Relaxed structures from a DFT study of interstitial N at the Lomer edge dislocation in Si (Fd-3m)

They can include metastable forms and reference structures, such as a clean host or a free molecule. Learned potentials proposed many of the starting structures, and made any amorphous part.

The defect in the dipole's cell (NSi560, charge -1), relaxed in r2SCAN:
561
Lattice="19.118 -19.3038 -1.9265 19.1181 19.3038 1.9234 0 0 15.3992" pbc="T T T"
Si 19.202 -17.246 -0.002
Si 21.217 -15.864 -0.002
Si 17.391 -15.841 -0.002
Si 15.897 -11.675 -0.001
Si 19.63 -11.735 -0.002
Si 23.47 -11.728 -0.003
Si 12.123 -11.563 -0.003
Si 25.449 -10.363 -0.003
Si 14.046 -10.297 -0.002
Si 17.785 -10.313 -0.001
Si 21.553 -10.339 -0.003
Si 8.274 -6.475 -0.001
Si 12.115 -6.473 -0.001
Si 15.828 -6.307 -0.001
Si 19.539 -6.181 -0.002
Si 23.409 -6.148 -0.003
Si 31.294 -6.054 -0.003
Si 27.363 -6.032 -0.003
Si 10.193 -5.24 -0.001
Si 6.491 -5.026 -0.001
Si 13.898 -5.023 -0.001
Si 17.579 -4.81 -0.002
Si 21.403 -4.79 -0.002
Si 25.308 -4.723 -0.003
Si 33.348 -4.743 -0.002
Si 29.348 -4.598 -0.003
Si 8.994 -1.25 -0.001
Si 11.371 -1.249 -0.001
Si 5.411 -0.766 -0.001
Si 14.936 -0.766 -0.002
Si 1.545 -0.709 -0.001
Si 18.758 -0.705 -0.002
Si 26.998 -0.749 -0.003
Si 35.917 -0.666 -0.003
Si 22.52 -0.628 -0.002
Si 31.979 -0.548 -0.003
N 25.469 -0.153 -0.008
Si 18.851 -18.591 1.923
Si 17.581 -14.483 1.923
Si 21.396 -14.492 1.923
Si 19.532 -13.103 1.923
Si 23.396 -13.131 1.922
Si 15.833 -12.983 1.928
Si 10.194 -9.016 1.923
Si 14.05 -9.011 1.923
Si 17.787 -8.977 1.923
Si 21.556 -8.945 1.921
Si 25.452 -8.926 1.922
Si 29.315 -8.927 1.924
Si 8.262 -7.75 1.924
Si 12.124 -7.749 1.923
Si 15.893 -7.622 1.923
Si 19.631 -7.553 1.921
Si 23.474 -7.556 1.92
Si 27.382 -7.48 1.922
Si 10.192 -3.995 1.924
Si 6.581 -3.725 1.925
Si 13.802 -3.723 1.924
Si 17.388 -3.454 1.924
Si 21.237 -3.413 1.92
Si 25.2 -3.306 1.906
Si 33.479 -3.344 1.923
Si 8.502 -2.481 1.925
Si 11.879 -2.48 1.924
Si 4.987 -2.099 1.925
Si 15.395 -2.096 1.922
Si 19.194 -2.043 1.917
Si 23.067 -1.977 1.893
Si 35.58 -2.021 1.922
Si 31.589 -1.904 1.927
Si 7.936 1.896 1.924
Si 12.434 1.897 1.925
Si 3.938 2.023 1.924
Si 16.426 2.028 1.926
Si 20.265 2.079 1.931
Si 34.523 2.102 1.921
Si 27.613 2.415 1.889
Si 31.023 2.505 1.939
Si 10.186 3.113 1.925
Si 6.042 3.345 1.924
Si 14.327 3.346 1.926
Si 18.261 3.451 1.93
Si 25.69 3.684 1.907
Si 32.941 3.741 1.933
Si 29.283 3.964 1.917
Si 8.256 7.487 1.924
Si 12.128 7.484 1.924
Si 16.033 7.571 1.925
Si 19.867 7.575 1.927
Si 23.611 7.617 1.922
Si 27.378 7.739 1.921
Si 10.194 8.928 1.924
Si 14.057 8.932 1.925
Si 17.948 8.964 1.926
Si 21.723 8.982 1.924
Si 25.455 9.004 1.923
Si 29.309 9.006 1.922
Si 23.682 12.99 1.923
Si 16.117 13.135 1.924
Si 19.98 13.107 1.924
Si 18.118 14.497 1.924
Si 21.931 14.486 1.923
Si 29.388 -3.187 1.962
Si 27.219 -1.998 1.963
Si 23.985 2.173 1.951
Si 22.044 3.527 1.951
Si 19.199 -17.247 3.848
Si 21.216 -15.864 3.847
Si 17.39 -15.84 3.848
Si 19.631 -11.734 3.847
Si 23.47 -11.728 3.847
Si 12.122 -11.563 3.845
Si 25.449 -10.363 3.847
Si 14.046 -10.297 3.847
Si 17.787 -10.311 3.849
Si 21.553 -10.338 3.846
Si 8.274 -6.476 3.849
Si 12.114 -6.475 3.849
Si 15.826 -6.31 3.849
Si 19.536 -6.185 3.846
Si 23.405 -6.152 3.843
Si 27.355 -6.032 3.848
Si 10.193 -5.24 3.849
Si 6.491 -5.026 3.85
Si 13.897 -5.025 3.849
Si 17.577 -4.813 3.847
Si 21.398 -4.793 3.841
Si 25.294 -4.717 3.829
Si 33.345 -4.742 3.849
Si 9.001 -1.246 3.849
Si 11.383 -1.247 3.849
Si 5.411 -0.766 3.849
Si 14.973 -0.764 3.848
Si 1.542 -0.709 3.85
Si 18.846 -0.703 3.845
Si 22.72 -0.659 3.836
Si 35.907 -0.665 3.846
Si 26.688 -0.564 3.814
Si 31.968 -0.544 3.848
Si 7.545 0.544 3.849
Si 12.836 0.545 3.849
Si 3.605 0.669 3.849
Si 16.778 0.671 3.847
Si 20.653 0.722 3.842
Si 24.527 0.771 3.815
Si 34.1 0.768 3.846
Si 28.126 1.237 3.843
Si 30.508 1.245 3.844
Si 10.189 4.574 3.85
Si 6.168 4.743 3.849
Si 25.613 5.001 3.829
Si 29.304 5.224 3.837
Si 8.229 6.039 3.849
Si 23.683 6.298 3.843
Si 27.386 6.465 3.846
Si 31.225 6.463 3.843
Si 21.725 10.317 3.848
Si 25.457 10.289 3.847
Si 19.881 11.74 3.849
Si 23.615 11.678 3.848
Si 22.12 15.843 3.848
Si 18.3 15.867 3.849
Si 20.313 17.251 3.848
Si 15.899 -11.672 3.852
Si 31.299 -6.065 3.865
Si 29.354 -4.618 3.873
Si 14.209 4.743 3.851
Si 18.096 4.818 3.855
Si 21.888 4.854 3.872
Si 33.026 5.036 3.855
Si 12.15 6.037 3.85
Si 16.1 6.172 3.853
Si 19.949 6.223 3.864
Si 14.063 10.363 3.851
Si 17.954 10.351 3.852
Si 16.039 11.736 3.851
Si 12.142 11.81 3.853
Si 18.85 -18.591 5.773
Si 17.58 -14.483 5.773
Si 21.395 -14.493 5.772
Si 19.532 -13.103 5.772
Si 23.396 -13.131 5.772
Si 15.826 -12.99 5.773
Si 10.194 -9.017 5.774
Si 14.048 -9.013 5.773
Si 17.788 -8.975 5.773
Si 21.555 -8.946 5.771
Si 25.45 -8.928 5.773
Si 29.313 -8.927 5.774
Si 8.262 -7.75 5.774
Si 12.124 -7.749 5.774
Si 15.892 -7.624 5.773
Si 19.631 -7.552 5.771
Si 23.473 -7.557 5.769
Si 27.377 -7.479 5.772
Si 10.193 -3.994 5.774
Si 6.583 -3.723 5.774
Si 13.805 -3.723 5.774
Si 17.39 -3.456 5.772
Si 21.22 -3.429 5.77
Si 25.165 -3.337 5.767
Si 33.465 -3.341 5.772
Si 29.318 -3.118 5.77
Si 8.505 -2.479 5.774
Si 11.882 -2.48 5.774
Si 4.987 -2.099 5.774
Si 15.401 -2.098 5.772
Si 19.199 -2.048 5.77
Si 23.058 -2.01 5.765
Si 35.571 -2.019 5.772
Si 27.057 -1.888 5.762
Si 31.57 -1.895 5.772
Si 7.938 1.896 5.774
Si 12.446 1.895 5.774
Si 3.938 2.023 5.774
Si 16.449 2.023 5.773
Si 20.308 2.057 5.772
Si 24.11 2.089 5.757
Si 34.522 2.102 5.771
Si 27.622 2.47 5.767
Si 31.001 2.476 5.771
Si 10.191 3.111 5.774
Si 6.043 3.344 5.774
Si 14.341 3.342 5.774
Si 18.289 3.439 5.773
Si 22.118 3.462 5.77
Si 25.701 3.718 5.767
Si 32.923 3.723 5.772
Si 29.309 3.988 5.769
Si 8.255 7.487 5.774
Si 12.128 7.484 5.775
Si 16.034 7.572 5.777
Si 19.866 7.578 5.785
Si 23.617 7.615 5.769
Si 27.379 7.74 5.771
Si 10.194 8.928 5.775
Si 14.058 8.932 5.777
Si 17.947 8.967 5.781
Si 21.727 8.98 5.772
Si 25.457 9.006 5.773
Si 29.31 9.007 5.772
Si 23.682 12.991 5.773
Si 16.115 13.139 5.775
Si 19.98 13.107 5.774
Si 18.118 14.497 5.774
Si 21.931 14.486 5.773
Si 19.199 -17.247 7.698
Si 21.216 -15.864 7.697
Si 17.39 -15.839 7.697
Si 15.898 -11.673 7.694
Si 19.631 -11.734 7.697
Si 23.469 -11.728 7.697
Si 12.122 -11.564 7.701
Si 25.448 -10.364 7.697
Si 14.046 -10.297 7.699
Si 17.787 -10.312 7.696
Si 21.553 -10.338 7.697
Si 8.274 -6.475 7.699
Si 12.115 -6.474 7.699
Si 15.827 -6.309 7.698
Si 19.534 -6.187 7.698
Si 23.4 -6.158 7.697
Si 27.352 -6.031 7.697
Si 31.279 -6.04 7.697
Si 10.194 -5.24 7.699
Si 6.491 -5.025 7.699
Si 13.897 -5.024 7.698
Si 17.578 -4.813 7.698
Si 21.397 -4.796 7.698
Si 25.291 -4.731 7.697
Si 33.338 -4.738 7.698
Si 29.318 -4.573 7.697
Si 9.003 -1.245 7.698
Si 11.385 -1.246 7.699
Si 5.411 -0.766 7.699
Si 14.977 -0.764 7.698
Si 1.541 -0.709 7.699
Si 18.851 -0.707 7.698
Si 22.727 -0.665 7.698
Si 35.904 -0.665 7.696
Si 26.667 -0.549 7.697
Si 31.961 -0.544 7.697
Si 7.545 0.544 7.699
Si 12.841 0.544 7.698
Si 3.604 0.669 7.699
Si 16.784 0.669 7.698
Si 20.66 0.715 7.698
Si 24.531 0.772 7.698
Si 34.096 0.768 7.696
Si 28.12 1.244 7.697
Si 30.503 1.246 7.698
Si 10.191 4.573 7.699
Si 6.168 4.743 7.698
Si 14.216 4.74 7.699
Si 18.111 4.807 7.698
Si 21.929 4.813 7.698
Si 25.607 5.015 7.697
Si 33.017 5.024 7.697
Si 29.311 5.231 7.697
Si 8.23 6.037 7.698
Si 12.154 6.034 7.699
Si 16.111 6.164 7.698
Si 19.975 6.196 7.698
Si 23.682 6.306 7.697
Si 27.389 6.466 7.697
Si 31.23 6.469 7.696
Si 21.728 10.316 7.698
Si 25.458 10.29 7.698
Si 14.064 10.36 7.705
Si 17.949 10.359 7.699
Si 16.035 11.74 7.7
Si 19.883 11.739 7.699
Si 23.615 11.679 7.698
Si 12.144 11.803 7.709
Si 22.119 15.843 7.698
Si 18.294 15.869 7.698
Si 20.31 17.251 7.698
Si 18.851 -18.591 9.623
Si 17.581 -14.483 9.623
Si 21.396 -14.492 9.622
Si 19.532 -13.103 9.622
Si 23.395 -13.131 9.622
Si 15.833 -12.983 9.618
Si 10.193 -9.017 9.624
Si 14.049 -9.012 9.624
Si 17.787 -8.978 9.623
Si 21.555 -8.946 9.623
Si 25.45 -8.929 9.621
Si 29.313 -8.928 9.62
Si 8.262 -7.751 9.624
Si 12.124 -7.75 9.623
Si 15.892 -7.623 9.623
Si 19.63 -7.554 9.624
Si 23.473 -7.558 9.625
Si 27.377 -7.48 9.622
Si 10.193 -3.994 9.624
Si 6.583 -3.723 9.624
Si 13.805 -3.722 9.623
Si 17.39 -3.456 9.623
Si 21.22 -3.429 9.625
Si 25.165 -3.337 9.627
Si 33.465 -3.341 9.622
Si 29.318 -3.118 9.624
Si 8.505 -2.479 9.623
Si 11.882 -2.48 9.624
Si 4.987 -2.1 9.624
Si 15.401 -2.098 9.623
Si 19.199 -2.048 9.626
Si 23.058 -2.01 9.63
Si 35.572 -2.02 9.621
Si 27.057 -1.888 9.633
Si 31.57 -1.895 9.622
Si 7.937 1.896 9.623
Si 12.446 1.895 9.623
Si 3.938 2.023 9.624
Si 16.449 2.023 9.623
Si 20.308 2.057 9.624
Si 24.11 2.089 9.638
Si 34.522 2.102 9.621
Si 27.622 2.47 9.626
Si 31.001 2.476 9.624
Si 10.191 3.111 9.623
Si 6.043 3.344 9.623
Si 14.341 3.342 9.623
Si 18.289 3.439 9.623
Si 22.119 3.462 9.626
Si 25.701 3.718 9.628
Si 32.923 3.723 9.621
Si 29.309 3.988 9.625
Si 8.255 7.485 9.623
Si 12.128 7.482 9.622
Si 16.038 7.566 9.621
Si 19.866 7.578 9.611
Si 23.617 7.614 9.627
Si 27.379 7.739 9.623
Si 10.192 8.926 9.623
Si 14.063 8.923 9.622
Si 17.947 8.966 9.616
Si 21.727 8.979 9.623
Si 25.457 9.006 9.622
Si 29.309 9.007 9.622
Si 23.682 12.992 9.623
Si 16.111 13.14 9.624
Si 19.978 13.108 9.623
Si 18.115 14.497 9.623
Si 21.93 14.486 9.623
Si 19.201 -17.246 11.547
Si 21.217 -15.864 11.547
Si 17.391 -15.841 11.547
Si 15.897 -11.675 11.547
Si 19.63 -11.735 11.548
Si 23.469 -11.728 11.547
Si 25.449 -10.363 11.547
Si 14.046 -10.296 11.549
Si 17.785 -10.313 11.548
Si 21.553 -10.338 11.548
Si 8.273 -6.476 11.548
Si 12.114 -6.474 11.548
Si 15.827 -6.309 11.548
Si 19.536 -6.185 11.549
Si 31.3 -6.066 11.529
Si 27.356 -6.033 11.546
Si 10.193 -5.241 11.548
Si 6.49 -5.026 11.548
Si 13.897 -5.025 11.548
Si 17.578 -4.813 11.548
Si 33.346 -4.744 11.544
Si 29.354 -4.619 11.521
Si 9.001 -1.246 11.548
Si 11.383 -1.246 11.548
Si 5.411 -0.766 11.549
Si 14.973 -0.764 11.548
Si 1.542 -0.709 11.549
Si 35.907 -0.665 11.546
Si 31.968 -0.544 11.546
Si 7.545 0.544 11.548
Si 12.836 0.545 11.548
Si 3.604 0.669 11.549
Si 16.778 0.671 11.549
Si 34.099 0.768 11.546
Si 10.188 4.574 11.547
Si 6.168 4.743 11.548
Si 14.209 4.742 11.546
Si 18.097 4.816 11.543
Si 21.887 4.854 11.523
Si 33.026 5.036 11.538
Si 8.229 6.038 11.548
Si 12.15 6.036 11.547
Si 16.102 6.169 11.546
Si 19.949 6.223 11.532
Si 27.386 6.464 11.549
Si 21.725 10.317 11.547
Si 25.457 10.289 11.548
Si 14.066 10.358 11.541
Si 17.954 10.351 11.545
Si 16.039 11.735 11.546
Si 19.881 11.74 11.547
Si 23.614 11.678 11.547
Si 12.145 11.802 11.537
Si 22.119 15.843 11.548
Si 18.294 15.868 11.548
Si 20.31 17.251 11.547
Si 12.123 -11.563 11.55
Si 23.405 -6.152 11.551
Si 21.399 -4.794 11.554
Si 25.295 -4.717 11.565
Si 18.846 -0.703 11.551
Si 22.719 -0.659 11.56
Si 26.688 -0.564 11.58
Si 20.653 0.722 11.553
Si 24.527 0.771 11.58
Si 28.126 1.237 11.551
Si 30.508 1.245 11.552
Si 25.613 5.001 11.566
Si 29.304 5.224 11.557
Si 23.683 6.298 11.552
Si 31.225 6.463 11.55
Si 29.389 -3.188 13.431
Si 27.219 -1.999 13.431
Si 23.983 2.173 13.444
Si 22.043 3.528 13.444
Si 18.856 -18.591 13.472
Si 17.58 -14.483 13.472
Si 21.396 -14.493 13.472
Si 19.532 -13.103 13.472
Si 23.395 -13.131 13.472
Si 15.829 -12.987 13.473
Si 10.194 -9.015 13.473
Si 14.05 -9.011 13.473
Si 17.787 -8.977 13.473
Si 21.556 -8.946 13.473
Si 25.452 -8.927 13.472
Si 29.315 -8.927 13.471
Si 8.262 -7.751 13.473
Si 12.125 -7.749 13.473
Si 15.893 -7.622 13.473
Si 19.631 -7.553 13.474
Si 23.474 -7.556 13.474
Si 27.382 -7.48 13.471
Si 10.191 -3.995 13.473
Si 6.581 -3.725 13.472
Si 13.802 -3.723 13.472
Si 17.388 -3.454 13.471
Si 21.237 -3.413 13.475
Si 25.2 -3.305 13.488
Si 33.48 -3.346 13.47
Si 8.502 -2.481 13.471
Si 11.879 -2.48 13.474
Si 4.987 -2.1 13.474
Si 15.395 -2.096 13.474
Si 19.195 -2.043 13.479
Si 23.067 -1.976 13.503
Si 35.58 -2.021 13.471
Si 31.59 -1.905 13.466
Si 7.936 1.896 13.473
Si 12.434 1.896 13.472
Si 3.938 2.023 13.474
Si 16.426 2.028 13.47
Si 20.266 2.078 13.466
Si 34.523 2.102 13.471
Si 27.613 2.415 13.504
Si 31.023 2.505 13.456
Si 10.186 3.112 13.472
Si 6.042 3.344 13.473
Si 14.327 3.345 13.472
Si 18.262 3.45 13.467
Si 25.689 3.683 13.488
Si 32.941 3.741 13.461
Si 29.283 3.964 13.477
Si 8.255 7.486 13.473
Si 12.128 7.483 13.472
Si 16.033 7.57 13.471
Si 19.867 7.574 13.468
Si 23.611 7.617 13.473
Si 27.379 7.739 13.474
Si 10.194 8.927 13.472
Si 14.058 8.931 13.471
Si 17.948 8.964 13.471
Si 21.723 8.981 13.472
Si 25.455 9.004 13.472
Si 29.309 9.006 13.472
Si 23.682 12.99 13.472
Si 16.117 13.135 13.471
Si 19.979 13.107 13.472
Si 18.118 14.496 13.472
Si 21.931 14.486 13.472
Si 7.543 0.544 15.398
Si 12.815 0.546 15.398
Si 3.606 0.669 15.399
Si 16.728 0.673 15.398
Si 20.524 0.738 15.398
Si 34.107 0.761 15.396
Si 24.201 0.888 15.397
Si 28.249 1.18 15.396
Si 30.59 1.293 15.397
Si 10.188 4.574 15.398
Si 6.168 4.743 15.398
Si 14.208 4.743 15.398
Si 18.096 4.816 15.398
Si 21.894 4.845 15.397
Si 25.602 5.008 15.397
Si 33.021 5.029 15.396
Si 29.305 5.22 15.397
Si 8.229 6.039 15.398
Si 12.149 6.037 15.398
Si 16.1 6.171 15.398
Si 19.953 6.216 15.398
Si 23.676 6.303 15.397
Si 27.385 6.46 15.397
Si 31.224 6.462 15.396
Si 21.724 10.317 15.397
Si 25.457 10.289 15.397
Si 14.063 10.363 15.397
Si 17.954 10.351 15.398
Si 16.039 11.735 15.397
Si 19.881 11.74 15.397
Si 23.614 11.678 15.397
Si 12.142 11.81 15.394
Si 22.12 15.842 15.397
Si 18.299 15.867 15.397
Si 20.313 17.251 15.397
